Relaxed structures: Cmcm KCuO2(010) on Fm-3m CaSe(100)

3 cells of KCuO2(010) on 4 of CaSe(100), with [100] along [011]; the film is strained by +3.2% and −2.7% in the plane and −0.1% along its normal. The learned potential PET-MAD placed the film on the substrate, for up to three pairs of terminations. DFT then relaxed up to 6 Å on each side of the interface, with the rest of the substrate held and the rest of the film rigid, and the same atoms of each slab alone.

The interface (28 Ca, 24 Cu, 24 K, 48 O and 28 Se atoms), relaxed in r2SCAN+rVV10:
152
Lattice="4.1864 0 0 0 16.7454 0 0 0 56" pbc="T T F"
Se 2.094 2.092 6.804
Se 2.094 6.279 6.804
Se 2.094 10.465 6.804
Se 2.094 14.651 6.804
Ca 0.001 -0.001 6.916
Ca 0.001 4.185 6.916
Ca 0.001 8.372 6.916
Ca 0.001 12.558 6.916
Se 4.185 -0.001 9.811
Ca 2.094 2.093 9.77
Se 4.185 4.186 9.811
Ca 2.094 6.279 9.77
Se 4.185 8.372 9.811
Ca 2.094 10.466 9.77
Se 4.185 12.559 9.811
Ca 2.094 14.652 9.77
Ca 0 0 12.749
Se 2.093 2.093 12.749
Ca 0 4.186 12.749
Se 2.093 6.279 12.749
Ca 0 8.373 12.749
Se 2.093 10.466 12.749
Ca 0 12.559 12.749
Se 2.093 14.652 12.749
Se 0 0 15.709
Ca 2.093 2.093 15.709
Se 0 4.186 15.709
Ca 2.093 6.279 15.709
Se 0 8.373 15.709
Ca 2.093 10.466 15.709
Se 0 12.559 15.709
Ca 2.093 14.652 15.709
Ca 0 0 18.669
Se 2.093 2.093 18.669
Ca 0 4.186 18.669
Se 2.093 6.279 18.669
Ca 0 8.373 18.669
Se 2.093 10.466 18.669
Ca 0 12.559 18.669
Se 2.093 14.652 18.669
Se 0.002 0.001 21.586
Ca 2.096 2.099 21.628
Se 0.002 4.18 21.625
Ca 2.097 6.283 21.636
Se 0.002 8.374 21.647
Ca 2.097 10.463 21.636
Se 0.003 12.568 21.625
Ca 2.096 14.648 21.627
Ca 0.004 0.002 24.432
Ca 0.005 4.124 24.526
Ca 0.005 12.622 24.526
Se 2.097 2.061 24.606
Se 2.098 6.257 24.561
Ca 0.005 8.372 24.588
Se 2.098 10.491 24.561
Se 2.097 14.688 24.604
K 2.109 16.73 27.576
K 2.102 5.602 27.656
K 2.099 11.129 27.662
O 0.008 1.342 28.509
O 0.01 4.211 28.504
O 0.005 6.948 28.526
O 0.003 9.773 28.529
O 0 12.51 28.506
O 0.009 15.376 28.512
Cu 0.025 2.776 29.653
Cu 0.02 8.36 29.687
Cu 0.021 13.944 29.656
Cu 0.021 16.732 29.748
Cu 0.021 5.572 29.75
Cu 0.016 11.149 29.752
O 0.036 1.42 30.893
O 0.041 4.137 30.89
O 0.036 6.991 30.913
O 0.036 9.727 30.914
O 0.032 12.581 30.893
O 0.037 15.3 30.895
K 2.131 2.775 32.038
K 2.129 13.939 32.037
K 2.126 8.357 32.051
K 0.055 5.566 33.123
K 0.055 11.148 33.123
K 0.055 16.73 33.123
O 2.148 1.355 34.268
O 2.149 4.196 34.267
O 2.148 6.937 34.268
O 2.149 9.778 34.267
O 2.148 12.519 34.268
O 2.149 15.36 34.267
Cu 2.149 2.776 35.441
Cu 2.149 8.358 35.441
Cu 2.149 13.94 35.441
Cu 2.149 5.566 35.5
Cu 2.149 11.148 35.5
Cu 2.149 16.73 35.5
O 2.147 1.405 36.673
O 2.148 4.146 36.674
O 2.147 6.987 36.673
O 2.148 9.728 36.674
O 2.147 12.568 36.673
O 2.148 15.31 36.674
K 0.055 2.775 37.818
K 0.055 8.357 37.818
K 0.055 13.938 37.818
K 2.148 5.566 38.91
K 2.148 11.148 38.91
K 2.148 16.73 38.91
O 0.055 1.355 40.055
O 0.056 4.196 40.054
O 0.055 6.937 40.055
O 0.056 9.778 40.054
O 0.055 12.519 40.055
O 0.056 15.36 40.054
Cu 0.055 2.776 41.228
Cu 0.055 8.358 41.228
Cu 0.055 13.94 41.228
Cu 0.055 5.566 41.287
Cu 0.055 11.148 41.287
Cu 0.055 16.73 41.287
O 0.054 1.405 42.46
O 0.055 4.146 42.461
O 0.054 6.987 42.46
O 0.055 9.728 42.461
O 0.054 12.568 42.46
O 0.055 15.31 42.461
K 2.148 2.775 43.605
K 2.148 8.357 43.605
K 2.148 13.938 43.605
K 0.06 5.564 44.689
K 0.06 11.146 44.689
K 0.06 16.728 44.689
O 2.148 1.345 45.831
O 2.148 4.204 45.831
O 2.148 6.927 45.831
O 2.148 9.786 45.831
O 2.148 12.509 45.831
O 2.148 15.368 45.831
Cu 2.15 2.775 46.983
Cu 2.15 8.357 46.983
Cu 2.15 13.939 46.983
Cu 2.15 5.567 47.067
Cu 2.15 11.148 47.067
Cu 2.15 16.73 47.067
O 2.151 1.414 48.219
O 2.151 4.137 48.218
O 2.151 6.996 48.219
O 2.151 9.719 48.218
O 2.151 12.578 48.219
O 2.151 15.3 48.218
K 0.058 2.777 49.196
K 0.058 8.358 49.196
K 0.058 13.94 49.196

The strained slab of Cmcm KCuO2(010) alone (24 Cu, 24 K and 48 O atoms), relaxed in r2SCAN+rVV10:
96
Lattice="4.1864 0 0 0 16.7454 0 0 0 35.84" pbc="T T F"
K 2.146 5.568 7.088
K 2.146 11.149 7.088
K 2.146 16.731 7.088
O 0.051 1.346 8.066
O 0.051 4.206 8.065
O 0.051 6.928 8.066
O 0.051 9.787 8.065
O 0.051 12.51 8.066
O 0.051 15.369 8.065
Cu 0.052 2.776 9.217
Cu 0.052 8.358 9.217
Cu 0.052 13.94 9.217
Cu 0.052 5.566 9.301
Cu 0.052 11.148 9.301
Cu 0.052 16.73 9.301
O 0.052 1.414 10.452
O 0.053 4.136 10.453
O 0.052 6.996 10.452
O 0.053 9.718 10.453
O 0.052 12.577 10.452
O 0.053 15.3 10.453
K 2.147 2.775 11.594
K 2.147 8.357 11.594
K 2.147 13.938 11.594
K 0.055 5.566 12.679
K 0.055 11.148 12.679
K 0.055 16.73 12.679
O 2.148 1.355 13.824
O 2.149 4.196 13.823
O 2.148 6.937 13.824
O 2.149 9.778 13.823
O 2.148 12.519 13.824
O 2.149 15.36 13.823
Cu 2.149 2.776 14.996
Cu 2.149 8.358 14.996
Cu 2.149 13.94 14.996
Cu 2.149 5.566 15.056
Cu 2.149 11.148 15.056
Cu 2.149 16.73 15.056
O 2.147 1.405 16.229
O 2.148 4.146 16.23
O 2.147 6.987 16.229
O 2.148 9.728 16.23
O 2.147 12.568 16.229
O 2.148 15.31 16.23
K 0.055 2.775 17.374
K 0.055 8.357 17.374
K 0.055 13.938 17.374
K 2.148 5.566 18.466
K 2.148 11.148 18.466
K 2.148 16.73 18.466
O 0.055 1.355 19.611
O 0.056 4.196 19.61
O 0.055 6.937 19.611
O 0.056 9.778 19.61
O 0.055 12.519 19.611
O 0.056 15.36 19.61
Cu 0.055 2.776 20.784
Cu 0.055 5.566 20.843
Cu 0.055 8.358 20.784
Cu 0.055 11.148 20.843
Cu 0.055 13.94 20.784
Cu 0.055 16.73 20.843
O 0.054 1.405 22.016
O 0.055 4.146 22.017
O 0.054 6.987 22.016
O 0.055 9.728 22.017
O 0.054 12.568 22.016
O 0.055 15.31 22.017
K 2.148 2.775 23.161
K 2.148 8.357 23.161
K 2.148 13.938 23.161
K 0.06 5.564 24.245
K 0.06 11.146 24.245
K 0.06 16.728 24.245
O 2.148 1.345 25.387
O 2.148 4.204 25.387
O 2.148 6.927 25.387
O 2.148 9.786 25.387
O 2.148 12.509 25.387
O 2.148 15.368 25.387
Cu 2.15 2.775 26.539
Cu 2.15 8.357 26.539
Cu 2.15 13.939 26.539
Cu 2.15 5.567 26.623
Cu 2.15 11.148 26.623
Cu 2.15 16.73 26.623
O 2.151 1.414 27.774
O 2.151 4.137 27.774
O 2.151 6.996 27.774
O 2.151 9.719 27.774
O 2.151 12.578 27.774
O 2.151 15.3 27.774
K 0.058 2.777 28.752
K 0.058 8.358 28.752
K 0.058 13.94 28.752
